Relaxed structures from a DFT study of these cases:
- an O vacancy with added 2 H near the interface of amorphous SiO2 on amorphous InGaZnO4 (model 2)
- an O vacancy near the interface of amorphous SiO2 on amorphous InGaZnO4 (model 2)

They can include metastable forms and reference structures, such as a clean host or a free molecule. Learned potentials proposed many of the starting structures, and made any amorphous part.

A periodic cell (Ga20H2In20O149Si35Zn20), relaxed in r2SCAN:
246
Lattice="11 0 0 0 11 0 0 0 26.7144" pbc="T T T"
In 8.272 5.546 0.009
O 6.953 1.332 0.127
O 3.491 9.059 0.142
Zn 9.022 1.191 0.244
O 7.22 3.808 0.544
O 9.457 10.284 0.492
Zn 10.736 3.531 0.659
O 6.734 6.828 0.723
O 6.827 9.399 0.96
Zn 5.934 0.113 1.112
Ga 2.573 10.567 1.162
Zn 2.654 7.589 1.264
O 9.498 2.369 1.74
O 3.928 6.245 1.656
H 9.81 8.055 1.732
Zn 2.329 2.611 1.768
O 1.368 9.246 1.754
O 4.246 0.007 1.863
O 0.991 4.094 2.038
O 9.075 5.468 1.996
O 1.614 0.898 2.156
Zn 10.62 6.649 2.419
In 8.397 9.216 2.485
Zn 10.669 0.944 2.616
In 7.875 3.38 2.639
In 5.681 6.648 2.586
O 3.578 3.411 2.893
O 1.444 6.912 2.871
In 2.816 5.299 3.206
O 9.252 10.826 3.328
O 6.527 1.979 3.357
O 7.42 7.614 3.49
O 6.723 5.048 3.604
Ga 1.601 8.639 3.643
O 3.514 8.743 3.636
Ga 4.606 10.22 3.554
O 6.476 10.227 3.742
Ga 8.457 5.947 3.842
In 0.125 3.753 3.93
Zn 4.743 2.437 4.003
O 9.101 4.073 4.334
Zn 1.934 0.881 4.387
O 0.213 1.764 4.362
O 4.426 6.269 4.413
O 10.037 6.722 4.413
O 3.893 0.632 4.51
Ga 7.146 0.777 4.622
O 0.946 10.08 4.622
O 1.636 4.736 5.122
Zn 10.017 0.012 5.156
Zn 6.884 8.643 5.199
Ga 5.721 5.144 5.325
Ga 3.691 7.724 5.448
O 1.772 7.818 5.505
O 8.614 1.336 5.6
O 4.581 3.636 5.617
O 5.005 9.057 5.884
O 8.405 9.556 6.005
O 6.616 6.743 6.136
Ga 2.791 3.648 6.187
In 0.234 6.371 6.163
O 6.165 0.971 6.296
O 2.398 1.806 6.325
In 9.056 3.264 6.399
O 7.051 4.236 6.383
Ga 1.084 9.503 6.476
In 4.242 0.132 6.567
O 10.965 10.99 6.923
O 3.94 6.708 7.031
O 9.538 5.319 7.103
Zn 6.143 2.753 7.305
Ga 7.729 5.808 7.325
O 2.683 9.876 7.282
Zn 7.901 0.448 7.356
Ga 0.877 1.495 7.426
O 10.908 3.05 7.407
O 10.877 8.327 7.442
Zn 5.524 7.762 7.498
Ga 9.055 8.846 7.556
O 2.816 4.131 7.945
O 8.056 2.311 8.117
O 1.064 6.111 8.224
O 8.195 7.422 8.346
Ga 2.967 5.979 8.393
O 4.397 0.646 8.619
Zn 0.041 4.496 8.715
O 8.381 10.14 8.749
Zn 3.331 2.505 8.899
O 5.408 3.072 9.041
O 5.419 8.802 9.023
O 1.649 1.432 9.098
O 7.189 5.252 9.067
Ga 0.664 7.827 9.247
In 3.519 9.732 9.206
O 2.579 7.756 9.574
Ga 8.597 2.727 9.817
O 4.192 5.791 9.813
Ga 8.712 6.188 9.814
Ga 5.655 4.663 9.939
O 0.523 9.592 10.027
Zn 9.844 10.569 10.001
O 9.942 1.509 10.156
O 9.488 4.401 10.16
O 10.315 7.097 10.249
In 7.02 8.948 10.303
In 5.26 1.345 10.469
Ga 0.673 1.991 10.528
O 1.022 3.816 10.828
O 3.667 2.642 10.87
O 7.359 2.172 11.107
Ga 3.694 7.096 11.142
O 3.493 10.619 11.09
O 7.871 7.125 11.183
O 6.105 10.624 11.334
O 8.743 9.745 11.501
Ga 2.715 3.922 11.664
O 5.893 4.745 11.774
In 1.565 10.124 11.758
Zn 10.564 4.681 11.921
O 5.303 7.875 11.863
O 0.882 1.103 12.111
O 2.969 5.694 12.233
In 9.655 7.953 12.249
O 2.708 8.278 12.303
In 7.677 0.418 12.409
Zn 6.912 3.391 12.685
In 6.683 6.422 12.777
In 4.407 9.654 12.765
O 10.768 6.304 12.866
Zn 1.454 7.054 13.169
O 0.299 9.067 13.318
O 2.574 3.429 13.439
O 6.197 1.814 13.483
O 10.331 3.462 13.612
O 8.068 4.742 13.55
O 8.156 7.592 13.839
O 2.433 10.509 13.818
O 8.99 0.721 13.87
In 0.945 2.102 13.899
O 5.585 10.456 14.231
In 3.467 5.089 14.251
O 5.276 6.233 14.422
Si 1.136 9.859 14.499
Si 9.169 4.096 14.579
Si 5.616 0.98 14.757
O 0.169 0.069 15.027
O 2.166 6.504 15.081
O 4.164 1.55 15.223
Si 9.53 10.978 15.162
O 8.297 3.026 15.439
Si 8.163 8.109 15.368
O 8.974 9.491 15.365
O 4.022 8.24 15.647
O 1.635 2.463 15.749
Si 5.297 7.243 15.723
O 9.855 5.006 15.76
O 6.601 8.151 15.826
O 1.434 8.917 15.774
O 6.596 1.144 16.055
Si 3.167 2.414 16.13
Si 2.514 7.761 16.057
O 3.871 3.99 16.152
O 9.191 0.783 16.514
Si 7.984 1.849 16.491
O 8.861 7.227 16.515
O 5.095 6.223 16.971
Si 9.393 5.826 17.079
Si 4.645 4.743 17.42
O 2.527 7.484 17.638
O 3.185 1.942 17.668
O 5.909 3.882 17.852
O 8.233 5.061 17.915
O 7.972 2.411 18.005
O 10.555 6.157 18.162
O 0.756 0.764 18.403
Si 7.393 3.82 18.501
O 3.624 4.819 18.646
Si 2.029 1.755 18.772
O 1.397 3.167 19.247
Si 2.564 7.897 19.197
O 9.872 9.755 19.256
O 2.975 9.437 19.448
Si 10.857 0.039 19.554
Si 10.848 6.527 19.715
O 1.122 7.512 19.798
O 2.893 1.065 19.966
O 3.64 7.029 20.018
O 7.351 3.828 20.112
Si 3.783 5.436 20.141
O 9.915 1.115 20.345
O 9.68 7.405 20.444
O 0.111 5.123 20.506
Si 2.555 10.588 20.517
Si 1.252 3.971 20.642
Si 9.291 8.971 20.598
O 0.956 10.505 20.635
O 5.239 5.21 20.727
O 2.641 4.723 21.027
O 7.7 9.032 20.971
Si 6.479 4.412 21.341
Si 9.393 0.572 21.788
O 0.982 2.841 21.77
O 9.82 9.959 21.837
O 7.773 0.518 21.919
O 3.198 10.441 21.966
O 5.878 3.221 22.248
O 7.352 5.445 22.19
Si 7.252 9.989 22.233
O 5.664 9.858 22.343
O 10.036 1.5 22.94
Si 4.396 10.588 23.014
Si 0.461 2.245 23.164
O 4.83 1.096 23.368
O 9.602 4.939 23.403
O 8.793 7.347 23.353
Si 8.237 5.824 23.474
Si 5.296 2.613 23.605
O 7.865 9.686 23.722
O 1.377 1.195 24.016
O 3.962 3.384 24.174
O 0.482 3.459 24.219
O 0.926 5.991 24.29
Si 8.889 8.598 24.357
O 3.898 9.89 24.373
Si 10.77 4.866 24.493
O 6.451 2.751 24.749
O 7.467 5.597 24.848
O 3.218 7.346 24.821
O 10.362 9.054 24.761
Si 2.054 6.366 25.391
Si 4.016 8.652 25.391
O 5.602 8.315 25.488
Si 1.214 1.3 25.641
Si 3.462 3.524 25.706
O 8.22 8.184 25.832
O 2.753 4.963 25.916
O 10.2 4.872 26.03
O 10.791 1.813 26.211
O 2.371 2.378 26.221
O 1.577 10.838 26.255
Si 6.331 2.787 26.369
O 1.278 7.17 26.579
Si 6.762 8.193 26.576
In 0.261 9.111 26.593
H 8.847 9.801 26.625
O 4.746 3.132 26.656

A periodic cell (Ga20H2In20O149Si35Zn20), relaxed in r2SCAN:
246
Lattice="11 0 0 0 11 0 0 0 26.7144" pbc="T T T"
In 0.092 9.18 0.024
O 6.875 1.344 0.125
Zn 8.935 1.061 0.21
O 3.558 9.071 0.158
Zn 10.713 3.357 0.508
O 7.155 3.844 0.549
O 6.737 6.792 0.718
Zn 5.782 0.028 0.872
O 6.776 9.393 0.876
O 9.658 10.444 0.993
Ga 2.545 10.574 1.132
Zn 2.622 7.593 1.242
O 9.388 2.38 1.656
O 3.903 6.263 1.681
H 9.813 8.14 1.679
O 4.204 0.076 1.823
Zn 2.213 2.62 1.763
O 1.434 9.22 1.793
H 9.915 4.967 1.888
O 9.158 5.586 1.901
O 0.81 4.068 1.97
O 1.552 0.879 2.114
In 8.3 9.383 2.418
Zn 10.503 0.81 2.471
In 5.676 6.688 2.583
Zn 10.569 7.056 2.609
In 7.798 3.336 2.651
O 1.431 6.92 2.936
O 3.421 3.376 2.973
In 2.803 5.323 3.239
O 6.494 1.971 3.428
O 7.464 7.644 3.421
Ga 4.592 10.275 3.488
O 8.921 10.975 3.546
O 6.729 5.073 3.582
Ga 1.682 8.655 3.676
O 3.57 8.759 3.672
O 6.415 10.181 3.727
In 0.129 3.683 3.934
Zn 4.705 2.424 4.012
Ga 8.413 5.982 3.979
O 0.14 1.676 4.237
Zn 1.898 0.871 4.31
O 9.098 4.127 4.267
O 4.432 6.275 4.416
O 3.849 0.623 4.502
Ga 7.303 0.715 4.55
O 9.986 6.806 4.48
O 0.918 10.059 4.625
O 1.593 4.743 5.135
Zn 10.067 0.135 5.186
Zn 6.892 8.676 5.161
Ga 5.706 5.142 5.331
Ga 3.731 7.728 5.483
O 1.818 7.823 5.545
O 4.558 3.646 5.611
O 8.643 1.418 5.689
O 5.039 9.034 5.955
O 8.363 9.594 6.045
O 6.676 6.749 6.065
Ga 2.771 3.653 6.185
In 0.255 6.37 6.183
O 6.203 0.945 6.25
O 2.342 1.832 6.271
In 9.069 3.308 6.447
O 7.037 4.244 6.383
In 4.299 0.098 6.536
Ga 1.092 9.515 6.484
O 10.983 0.001 6.946
O 4.018 6.663 7.037
O 9.527 5.348 7.055
Zn 6.164 2.714 7.276
Ga 7.729 5.822 7.316
O 2.699 9.899 7.275
Zn 7.903 0.455 7.354
Ga 0.891 1.511 7.439
O 10.882 8.335 7.443
O 10.917 3.068 7.471
Zn 5.589 7.763 7.502
Ga 9.056 8.861 7.557
O 2.791 4.131 7.951
O 8.051 2.329 8.149
O 1.085 6.122 8.235
O 8.191 7.433 8.342
Ga 2.995 5.985 8.39
O 4.433 0.645 8.595
Zn 0.19 4.458 8.814
O 8.392 10.148 8.768
Zn 3.362 2.505 8.883
O 5.413 3.078 9.012
O 5.432 8.776 9.045
O 1.685 1.429 9.099
O 7.203 5.26 9.058
Ga 0.679 7.837 9.244
In 3.546 9.739 9.191
O 2.602 7.764 9.562
Ga 8.619 2.733 9.831
O 4.195 5.774 9.823
Ga 8.73 6.187 9.807
Ga 5.672 4.659 9.924
O 0.535 9.599 10.026
Zn 9.854 10.575 10.01
O 9.965 1.514 10.168
O 9.501 4.409 10.18
O 10.326 7.107 10.24
In 7.047 8.954 10.299
In 5.29 1.351 10.447
Ga 0.701 1.978 10.526
O 1.04 3.823 10.793
O 3.69 2.642 10.861
O 7.372 2.17 11.113
Ga 3.712 7.099 11.137
O 3.507 10.618 11.077
O 7.887 7.124 11.177
O 6.116 10.627 11.326
O 8.755 9.746 11.512
Ga 2.741 3.929 11.647
O 5.912 4.742 11.759
In 1.583 10.121 11.752
Zn 10.563 4.674 11.929
O 5.316 7.872 11.868
O 0.907 1.103 12.11
O 2.982 5.696 12.23
In 9.668 7.95 12.246
O 2.721 8.278 12.294
In 7.678 0.415 12.418
Zn 6.92 3.389 12.685
In 6.695 6.419 12.769
In 4.423 9.656 12.752
O 10.785 6.301 12.858
Zn 1.471 7.052 13.163
O 0.312 9.066 13.309
O 2.572 3.431 13.419
O 6.201 1.817 13.487
O 10.341 3.46 13.611
O 8.077 4.736 13.552
O 8.17 7.583 13.833
O 2.447 10.505 13.812
O 8.999 0.716 13.87
In 0.955 2.099 13.897
In 3.47 5.081 14.249
O 5.6 10.455 14.22
O 5.282 6.224 14.412
Si 1.149 9.857 14.491
Si 9.176 4.089 14.581
Si 5.623 0.976 14.755
O 0.181 0.066 15.021
O 2.174 6.499 15.081
O 4.168 1.539 15.224
Si 9.541 10.969 15.159
O 8.308 3.013 15.436
Si 8.171 8.101 15.361
O 8.991 9.479 15.358
O 4.03 8.234 15.638
O 1.644 2.466 15.744
Si 5.305 7.237 15.71
O 9.859 4.998 15.764
O 6.606 8.149 15.808
O 1.442 8.914 15.765
O 6.603 1.134 16.053
Si 3.173 2.404 16.132
O 3.879 3.979 16.146
Si 2.522 7.759 16.053
O 9.198 0.769 16.513
Si 7.992 1.837 16.488
O 8.854 7.216 16.513
O 5.107 6.216 16.959
Si 9.39 5.818 17.082
Si 4.651 4.739 17.411
O 2.534 7.495 17.636
O 3.181 1.923 17.668
O 5.909 3.87 17.847
O 8.232 5.049 17.916
O 7.976 2.398 18.001
O 10.547 6.158 18.166
O 0.746 0.755 18.415
Si 7.391 3.804 18.498
O 3.619 4.827 18.626
Si 2.024 1.746 18.773
O 1.397 3.167 19.23
Si 2.558 7.906 19.196
O 9.865 9.744 19.28
O 2.969 9.444 19.461
Si 10.847 0.032 19.568
Si 10.846 6.53 19.717
O 1.113 7.522 19.789
O 2.884 1.066 19.976
O 3.628 7.032 20.016
O 7.342 3.8 20.108
Si 3.782 5.439 20.122
O 9.899 1.104 20.357
O 0.123 5.125 20.501
O 9.681 7.397 20.461
Si 2.546 10.59 20.535
Si 1.258 3.969 20.628
Si 9.289 8.962 20.626
O 5.248 5.223 20.684
O 0.948 10.506 20.651
O 2.652 4.712 21.013
O 7.699 9.02 21.002
Si 6.492 4.449 21.319
O 0.984 2.835 21.748
Si 9.392 0.564 21.808
O 9.817 9.952 21.865
O 7.775 0.507 21.959
O 3.183 10.442 21.987
O 7.398 5.532 22.075
O 5.886 3.308 22.286
O 5.651 9.881 22.332
Si 7.243 9.979 22.261
O 10.04 1.507 22.942
Si 4.394 10.615 23.017
Si 0.47 2.245 23.147
O 4.816 1.139 23.331
O 9.595 4.931 23.344
Si 8.257 5.861 23.391
O 8.879 7.366 23.374
Si 5.265 2.658 23.606
O 7.812 9.649 23.761
O 1.397 1.191 23.979
O 3.916 3.404 24.176
O 0.493 3.471 24.192
O 0.868 6.022 24.301
Si 8.884 8.612 24.408
O 3.945 9.921 24.398
Si 10.745 4.861 24.455
O 7.409 5.581 24.712
O 6.4 2.781 24.769
O 3.165 7.377 24.823
O 10.301 9.181 24.854
Si 1.99 6.41 25.405
Si 4.018 8.65 25.387
O 5.594 8.238 25.451
Si 1.197 1.248 25.601
Si 3.394 3.544 25.702
O 8.226 8.051 25.833
O 2.689 4.988 25.915
O 10.133 4.811 25.98
O 10.73 1.715 26.107
O 2.3 2.385 26.201
O 1.57 10.801 26.228
Si 6.264 2.808 26.384
Si 6.761 8.146 26.54
In 8.209 5.53 26.575
O 1.226 7.223 26.588
O 4.675 3.151 26.665

A periodic cell (Ga20H2In20O149Si35Zn20, charge +1, net moment 1 μB), relaxed in r2SCAN:
246
Lattice="11 0 0 0 11 0 0 0 26.7144" pbc="T T T"
In 0.115 8.896 0.049
O 6.85 1.254 0.089
O 3.5 9.066 0.116
Zn 8.917 1.105 0.249
O 7.155 3.741 0.545
Zn 10.618 3.427 0.617
O 9.218 10.194 0.637
O 6.727 6.758 0.711
Zn 5.66 10.971 0.741
O 6.572 9.295 0.956
Ga 2.469 10.586 1.148
H 10.122 7.73 1.247
Zn 2.741 7.592 1.26
O 9.405 2.295 1.732
Zn 2.194 2.696 1.687
O 4.007 6.239 1.687
O 4.157 0.051 1.813
O 1.392 9.227 1.806
O 0.814 4.193 1.977
O 9.044 5.393 1.963
O 1.56 0.953 2.14
Zn 10.836 6.358 2.119
In 8.124 9.452 2.492
Zn 10.646 0.971 2.641
In 7.872 3.414 2.645
In 5.746 6.699 2.602
O 1.536 6.893 2.866
O 3.372 3.402 2.952
In 2.907 5.365 3.288
O 9.356 10.756 3.361
O 6.495 2.101 3.452
O 7.499 7.684 3.463
Ga 4.588 10.289 3.487
O 6.785 5.121 3.629
Ga 1.61 8.626 3.647
O 3.547 8.787 3.669
Ga 8.558 5.991 3.768
O 6.465 10.31 3.761
In 0.143 3.809 3.938
Zn 4.676 2.495 3.964
O 9.12 4.057 4.334
O 10.201 6.603 4.296
Zn 1.926 0.912 4.356
O 0.221 1.823 4.371
O 4.491 6.34 4.432
O 3.899 0.669 4.496
O 0.994 10.097 4.63
Ga 7.074 0.88 4.693
O 1.636 4.764 5.147
Zn 6.906 8.656 5.236
Zn 9.988 10.973 5.186
Ga 5.765 5.179 5.329
O 1.795 7.827 5.506
Ga 3.724 7.793 5.467
O 8.605 1.341 5.614
O 4.557 3.717 5.559
O 5.051 9.095 5.931
O 8.436 9.556 6.021
O 6.643 6.773 6.149
Ga 2.8 3.677 6.199
In 0.251 6.393 6.156
O 2.42 1.833 6.327
O 6.149 1.013 6.355
In 9.075 3.284 6.392
O 7.054 4.248 6.396
Ga 1.101 9.527 6.469
In 4.228 0.166 6.565
O 10.976 0.012 6.917
O 9.548 5.349 7.041
O 3.954 6.74 7.03
Ga 7.757 5.826 7.324
O 2.702 9.882 7.279
Zn 7.93 0.47 7.389
Ga 0.884 1.521 7.411
Zn 6.187 2.781 7.359
O 10.929 3.085 7.4
O 10.895 8.346 7.434
Zn 5.545 7.772 7.522
Ga 9.074 8.858 7.583
O 2.832 4.158 7.955
O 8.086 2.336 8.124
O 1.073 6.124 8.212
Ga 2.982 6.016 8.393
O 8.22 7.426 8.353
O 4.401 0.659 8.627
Zn 0.123 4.482 8.764
O 8.393 10.152 8.76
Zn 3.339 2.519 8.9
O 5.431 8.804 9.047
O 1.657 1.451 9.08
O 5.41 3.09 9.063
O 7.213 5.255 9.061
Ga 0.674 7.843 9.246
In 3.537 9.743 9.209
O 2.586 7.768 9.563
Ga 8.614 2.737 9.835
O 4.221 5.823 9.803
Ga 8.731 6.194 9.822
Ga 5.676 4.688 9.943
O 0.527 9.608 10.024
Zn 9.84 10.577 10.035
O 9.96 1.518 10.15
O 9.508 4.411 10.156
O 10.328 7.112 10.245
In 7.009 8.943 10.35
In 5.259 1.357 10.486
Ga 0.693 1.987 10.525
O 1.032 3.829 10.791
O 3.656 2.637 10.871
O 7.368 2.176 11.109
Ga 3.717 7.102 11.149
O 3.499 10.618 11.093
O 7.882 7.12 11.19
O 6.104 10.641 11.335
O 8.733 9.744 11.515
Ga 2.718 3.93 11.662
O 5.905 4.754 11.772
In 1.571 10.124 11.759
Zn 10.571 4.676 11.929
O 5.325 7.892 11.87
O 0.899 1.109 12.107
O 2.992 5.694 12.227
In 9.662 7.954 12.263
O 2.72 8.277 12.293
In 7.658 0.418 12.44
Zn 6.923 3.397 12.688
In 6.697 6.421 12.794
In 4.398 9.656 12.789
O 10.785 6.306 12.852
Zn 1.471 7.05 13.172
O 0.308 9.069 13.306
O 2.553 3.438 13.429
O 6.186 1.829 13.479
O 8.081 4.749 13.535
O 10.336 3.469 13.602
O 8.17 7.591 13.842
O 2.444 10.497 13.814
O 9.014 0.732 13.853
In 0.937 2.1 13.905
O 5.614 10.467 14.216
In 3.469 5.077 14.261
O 5.277 6.225 14.418
Si 1.142 9.855 14.498
Si 9.174 4.102 14.575
Si 5.618 0.99 14.759
O 0.177 0.069 15.018
O 2.171 6.502 15.069
O 4.158 1.539 15.218
Si 9.535 10.987 15.155
O 8.965 9.505 15.348
O 8.296 3.027 15.418
Si 8.172 8.113 15.374
O 4.027 8.234 15.636
O 1.637 2.462 15.746
Si 5.3 7.233 15.724
O 9.852 5.012 15.755
O 6.608 8.136 15.823
O 1.436 8.909 15.767
O 6.601 1.156 16.051
Si 3.166 2.403 16.135
O 3.873 3.978 16.148
Si 2.518 7.755 16.054
O 9.197 0.796 16.503
Si 7.99 1.862 16.488
O 8.89 7.244 16.515
O 5.088 6.212 16.966
Si 9.391 5.829 17.08
Si 4.638 4.733 17.424
O 2.529 7.47 17.63
O 3.182 1.93 17.669
O 5.9 3.872 17.861
O 8.207 5.079 17.893
O 7.984 2.429 17.997
O 10.551 6.127 18.169
O 0.759 0.74 18.395
Si 7.389 3.83 18.501
O 3.607 4.81 18.64
Si 2.027 1.734 18.775
Si 2.558 7.881 19.192
O 9.876 9.725 19.245
O 1.39 3.141 19.256
O 2.965 9.422 19.438
Si 10.853 0.015 19.542
Si 10.848 6.501 19.721
O 1.117 7.491 19.79
O 2.894 1.045 19.965
O 3.63 7.014 20.018
O 7.36 3.84 20.112
Si 3.771 5.421 20.138
O 9.901 1.093 20.318
O 0.113 5.1 20.517
O 9.683 7.378 20.452
Si 2.546 10.568 20.512
Si 9.292 8.945 20.588
O 0.948 10.492 20.633
Si 1.25 3.945 20.651
O 5.233 5.202 20.71
O 2.641 4.697 21.03
O 7.699 8.992 20.953
Si 6.478 4.423 21.335
Si 9.364 0.554 21.756
O 0.98 2.818 21.786
O 9.805 9.945 21.825
O 7.743 0.488 21.872
O 3.187 10.412 21.962
O 7.339 5.475 22.178
Si 7.24 9.957 22.202
O 5.874 3.236 22.251
O 5.653 9.793 22.314
O 9.988 1.492 22.911
Si 4.404 10.55 22.985
Si 0.422 2.208 23.159
O 4.879 1.05 23.322
O 9.567 4.918 23.402
O 8.815 7.348 23.393
Si 8.223 5.835 23.467
Si 5.281 2.58 23.577
O 7.851 9.687 23.702
O 1.302 1.133 24.022
O 3.903 3.275 24.149
O 0.434 3.412 24.232
O 0.886 5.95 24.323
Si 8.859 8.616 24.382
O 3.911 9.882 24.367
Si 10.731 4.824 24.492
O 6.407 2.753 24.748
O 7.431 5.608 24.832
O 3.148 7.325 24.784
O 10.3 9.085 24.883
Si 2.047 6.3 25.395
O 5.531 8.183 25.434
Si 3.965 8.614 25.351
Si 1.108 1.205 25.641
Si 3.399 3.427 25.674
O 8.128 8.221 25.834
O 2.759 4.894 25.889
O 10.15 4.821 26.029
O 10.676 1.728 26.199
O 2.264 2.322 26.22
O 1.445 10.754 26.285
Si 6.262 2.732 26.361
Si 6.67 8.105 26.541
O 4.666 3.024 26.649
O 1.345 7.053 26.647
In 8.223 5.473 26.694
H 8.731 9.694 26.668

A periodic cell (Ga20H2In20O149Si35Zn20, charge +4), relaxed in r2SCAN:
246
Lattice="11 0 0 0 11 0 0 0 26.7144" pbc="T T T"
O 4.722 3.106 0.022
In 8.239 5.598 -0.001
O 1.25 6.986 0.017
H 8.795 9.519 0.034
Zn 8.884 0.971 0.197
O 6.894 1.327 0.172
O 3.429 8.983 0.159
Zn 10.473 3.246 0.495
O 7.256 3.824 0.649
O 6.702 6.848 0.734
O 9.27 10.054 0.714
Zn 5.653 0.116 0.864
O 6.555 9.399 0.885
Ga 2.503 10.477 1.244
Zn 2.937 7.529 1.363
Zn 2.197 2.658 1.549
Zn 0.256 5.99 1.511
O 9.316 2.146 1.758
O 0.695 4.037 1.78
O 4.084 6.046 1.772
O 9.323 6.038 1.803
O 1.174 9.204 1.767
O 4.139 0.08 1.879
O 1.559 0.913 2.131
In 8.025 9.511 2.467
Zn 10.663 1.016 2.614
In 5.81 6.731 2.619
In 7.916 3.4 2.771
O 1.522 6.732 2.837
O 3.492 8.729 3.138
O 2.916 3.35 3.164
O 6.304 2.302 3.419
O 9.688 10.424 3.414
In 3.032 5.408 3.479
O 7.476 7.814 3.498
H 10.423 9.789 3.509
O 7 5.229 3.585
Ga 8.826 6.212 3.64
Ga 1.655 8.463 3.602
Ga 4.598 10.151 3.593
O 6.522 10.537 3.559
Zn 4.473 2.52 3.881
In 0.42 3.725 3.852
O 9.406 4.275 4.106
Zn 1.935 0.805 4.205
O 0.248 1.765 4.378
O 3.881 0.656 4.468
O 4.601 6.45 4.473
O 1.077 9.983 4.54
Ga 6.888 1.038 4.624
O 10.056 7.113 4.623
O 8.574 1.609 5.026
O 1.639 4.82 5.205
Zn 9.87 0.2 5.321
Ga 5.901 5.223 5.261
O 4.545 3.865 5.417
Zn 6.921 8.617 5.372
O 4.987 9.252 5.39
O 1.971 7.779 5.459
Ga 3.854 7.796 5.674
O 8.334 9.795 6.137
In 9.153 3.259 6.226
Ga 2.858 3.755 6.237
In 0.275 6.457 6.158
O 6.667 6.79 6.162
O 6.154 1.051 6.338
O 7.163 4.231 6.288
O 2.52 1.907 6.374
Ga 1.184 9.541 6.394
In 4.152 0.333 6.56
O 0.076 0.052 6.817
O 9.634 5.238 6.959
Ga 7.906 5.849 7.182
O 4.046 6.771 7.164
O 2.813 9.838 7.205
Zn 6.298 2.842 7.345
O 10.962 3.066 7.292
Ga 0.949 1.549 7.413
O 10.983 8.428 7.394
Zn 7.674 0.325 7.51
Ga 9.163 8.941 7.58
O 8.145 2.221 7.978
O 2.91 4.224 7.98
O 1.039 6.14 8.181
Zn 5.681 7.076 8.188
O 8.476 7.369 8.192
Ga 2.922 6.069 8.451
O 4.459 0.666 8.618
Zn 10.967 4.525 8.634
O 8.399 10.1 8.838
Zn 3.365 2.558 8.905
O 6.947 5.584 8.875
O 5.574 8.813 8.916
O 5.491 3.103 9.015
O 1.696 1.499 9.079
In 3.671 9.7 9.172
Ga 0.666 7.902 9.263
O 2.571 7.789 9.541
Ga 8.591 2.673 9.75
O 4.29 5.94 9.778
Ga 8.73 6.265 9.767
O 9.369 4.436 9.949
Ga 5.649 4.67 9.951
O 0.486 9.644 10.03
O 9.984 1.532 10.055
O 10.349 7.115 10.25
Zn 9.796 10.603 10.159
In 6.978 8.988 10.434
In 5.264 1.398 10.518
Ga 0.684 2.016 10.513
O 3.747 2.795 10.825
O 0.987 3.854 10.79
O 3.516 10.602 11.044
O 7.366 2.16 11.055
O 7.875 7.143 11.135
Ga 3.733 7.11 11.217
O 6.077 10.68 11.333
O 8.694 9.764 11.591
Ga 2.67 3.939 11.687
O 5.996 4.775 11.723
In 1.587 10.149 11.729
O 5.347 7.943 11.86
Zn 10.611 4.701 11.966
O 0.92 1.136 12.08
O 3.015 5.69 12.227
In 9.67 7.975 12.276
O 2.729 8.289 12.298
In 7.555 0.386 12.575
Zn 7.008 3.414 12.659
O 10.803 6.34 12.845
In 6.725 6.43 12.8
In 4.369 9.68 12.838
Zn 1.471 7.096 13.243
O 0.334 9.09 13.277
O 2.538 3.439 13.431
O 6.144 1.922 13.462
O 8.132 4.783 13.488
O 10.357 3.501 13.594
O 9.039 0.796 13.821
O 8.181 7.608 13.818
O 2.46 10.521 13.783
In 0.92 2.1 13.918
O 5.703 10.554 14.141
In 3.454 5.069 14.302
O 5.269 6.236 14.376
Si 1.154 9.88 14.48
Si 9.198 4.146 14.574
Si 5.618 1.066 14.762
O 0.184 0.097 14.978
Si 9.536 0.033 15.132
O 2.18 6.527 15.09
O 4.139 1.524 15.228
O 8.943 9.554 15.277
O 8.307 3.073 15.395
Si 8.177 8.145 15.354
O 4.035 8.266 15.579
O 1.635 2.477 15.746
O 9.864 5.067 15.741
Si 5.297 7.245 15.69
O 1.448 8.936 15.741
O 6.607 8.147 15.774
O 6.613 1.225 16.033
Si 2.539 7.797 16.068
Si 3.157 2.403 16.158
O 3.883 3.97 16.153
O 9.204 0.837 16.478
Si 8.008 1.919 16.486
O 8.911 7.3 16.494
O 5.056 6.227 16.923
Si 9.405 5.883 17.076
Si 4.64 4.751 17.43
O 2.574 7.568 17.646
O 3.168 1.936 17.688
O 5.917 3.92 17.869
O 8.216 5.135 17.881
O 8.01 2.488 17.988
O 10.566 6.181 18.159
O 0.756 0.746 18.424
Si 7.409 3.885 18.505
O 3.604 4.829 18.639
Si 2.016 1.75 18.802
Si 2.583 7.917 19.231
O 1.366 3.153 19.275
O 9.873 9.749 19.275
O 2.993 9.446 19.538
Si 10.856 0.031 19.58
Si 10.853 6.535 19.72
O 1.135 7.509 19.799
O 2.886 1.082 20
O 3.655 7.021 20.027
O 7.385 3.891 20.118
Si 3.763 5.425 20.147
O 9.899 1.105 20.363
O 0.087 5.128 20.514
O 9.68 7.397 20.459
Si 9.278 8.956 20.6
Si 2.547 10.613 20.572
Si 1.224 3.979 20.653
O 0.947 10.521 20.685
O 5.203 5.149 20.751
O 2.614 4.726 21.034
O 7.679 9.004 20.97
Si 6.488 4.427 21.349
Si 9.361 0.547 21.788
O 0.947 2.885 21.829
O 7.739 0.5 21.921
O 9.786 9.935 21.861
O 3.176 10.535 22.042
O 7.309 5.51 22.208
Si 7.216 9.97 22.208
O 5.965 3.22 22.303
O 5.628 9.828 22.357
O 10.005 1.452 22.966
Si 4.405 10.604 23.049
Si 0.421 2.204 23.167
O 9.518 4.867 23.445
O 8.871 7.325 23.433
O 4.94 1.069 23.482
Si 8.205 5.837 23.486
Si 5.369 2.607 23.641
O 7.815 9.666 23.721
O 1.363 1.151 24.016
O 3.992 3.336 24.206
O 0.387 3.355 24.318
O 0.839 5.915 24.372
Si 8.85 8.621 24.368
O 3.883 9.902 24.421
Si 10.689 4.777 24.514
O 6.477 2.83 24.837
O 3.034 7.358 24.841
O 7.419 5.66 24.871
O 10.292 9.134 24.867
Si 1.999 6.27 25.429
O 5.482 8.161 25.439
Si 3.925 8.618 25.366
Si 1.191 1.203 25.622
Si 3.472 3.474 25.711
O 2.763 4.912 25.95
O 8.139 8.238 25.854
O 10.131 4.795 26.075
O 10.712 1.562 26.233
O 2.319 2.346 26.235
O 1.609 10.773 26.271
Si 6.336 2.826 26.445
Si 6.646 8.167 26.519
In 0.319 9.056 26.579
